Relaxed crystal structures

Hf2TaAl (Cmcm), relaxed in r2SCAN:
{"group": "Cmcm", "cell": {"a": 6.359, "b": 9.919, "c": 4.879}, "sites": [["Hf", "8g", 0.2383, 0.8995, 0.25], ["Ta", "4c", 0, 0.641, 0.25], ["Al", "4c", 0, 0.1642, 0.25]]}

Zr2NbAl (Cmcm), relaxed in r2SCAN:
{"group": "Cmcm", "cell": {"a": 6.419, "b": 9.991, "c": 4.94}, "sites": [["Zr", "8g", 0.2385, 0.8968, 0.25], ["Nb", "4c", 0, 0.6393, 0.25], ["Al", "4c", 0, 0.162, 0.25]]}

Hf3MoAl2 (P-3m1), relaxed in r2SCAN:
{"group": "P-3m1", "cell": {"a": 4.703, "c": 5.787}, "sites": [["Mo", "1a", 0, 0, 0], ["Hf", "1b", 0, 0, 0.5], ["Hf", "2d", "1/3", "2/3", 0.1788], ["Al", "2d", "1/3", "2/3", 0.6972]]}

Hf3TcAl2 (P-3m1), relaxed in r2SCAN:
{"group": "P-3m1", "cell": {"a": 4.674, "c": 5.714}, "sites": [["Tc", "1a", 0, 0, 0], ["Hf", "1b", 0, 0, 0.5], ["Hf", "2d", "1/3", "2/3", 0.1791], ["Al", "2d", "1/3", "2/3", 0.6908]]}

Hf5MoAl2 (R-3m), relaxed in r2SCAN:
{"group": "R-3m", "cell": {"a": 4.805, "c": 23.384}, "sites": [["Mo", "3a", 0, 0, 0], ["Hf", "3b", 0, 0, 0.5], ["Hf", "6c", 0, 0, 0.1188], ["Hf", "6c", 0, 0, 0.3713], ["Al", "6c", 0, 0, 0.2459]]}

Hf4TaNbAl2 (Amm2), relaxed in r2SCAN:
{"group": "Amm2", "cell": {"a": 4.886, "b": 6.357, "c": 9.925}, "sites": [["Hf", "4d", 0, 0.2396, 0.899], ["Hf", "4e", 0.5, 0.239, 0.1005], ["Nb", "2a", 0, 0, 0.6382], ["Ta", "2b", 0.5, 0, 0.3566], ["Al", "2a", 0, 0, 0.163], ["Al", "2b", 0.5, 0, 0.837]]}

HfZrNbAl (Amm2), relaxed in r2SCAN:
{"group": "Amm2", "cell": {"a": 4.919, "b": 6.384, "c": 9.959}, "sites": [["Hf", "4d", 0, 0.2397, 0.898], ["Zr", "4e", 0.5, 0.239, 0.1024], ["Nb", "2a", 0, 0, 0.6406], ["Nb", "2b", 0.5, 0, 0.3609], ["Al", "2a", 0, 0, 0.1627], ["Al", "2b", 0.5, 0, 0.8388]]}

Hf3ZrNb2Al2 (Pm), relaxed in r2SCAN:
{"group": "Pm", "cell": {"a": 5.906, "b": 4.904, "c": 5.904, "beta": 114.68}, "sites": [["Hf", "1a", 0.3415, 0, 0.1385], ["Hf", "1a", 0.8611, 0, 0.6595], ["Hf", "1b", 0.6581, 0.5, 0.8622], ["Zr", "1b", 0.1372, 0.5, 0.3416], ["Nb", "1a", 0.3602, 0, 0.6424], ["Nb", "1b", 0.6401, 0.5, 0.3607], ["Al", "1a", 0.8356, 0, 0.1607], ["Al", "1b", 0.1611, 0.5, 0.8389]]}

Hf3ZrNb2Al2 (Pmmm), relaxed in r2SCAN:
{"group": "Pmmm", "cell": {"a": 4.473, "b": 4.426, "c": 7.861}, "sites": [["Zr", "1b", 0.5, 0, 0], ["Hf", "1e", 0, 0.5, 0], ["Hf", "1d", 0.5, 0, 0.5], ["Hf", "1g", 0, 0.5, 0.5], ["Al", "2q", 0, 0, 0.2519], ["Nb", "2t", 0.5, 0.5, 0.2512]]}

Hf3ZrNb2Al2 (P-6m2), relaxed in r2SCAN:
{"group": "P-6m2", "cell": {"a": 9.69, "c": 5.75}, "sites": [["Al", "3j", 0.1683, 0.8317, 0], ["Zr", "3j", 0.8335, 0.1665, 0], ["Hf", "1e", "2/3", "1/3", 0], ["Hf", "1c", "1/3", "2/3", 0], ["Hf", "3k", 0.1653, 0.8347, 0.5], ["Al", "3k", 0.8321, 0.1679, 0.5], ["Hf", "1f", "2/3", "1/3", 0.5], ["Hf", "1d", "1/3", "2/3", 0.5], ["Hf", "2g", 0, 0, 0.2508], ["Nb", "6n", 0.4994, 0.5006, 0.2521]]}
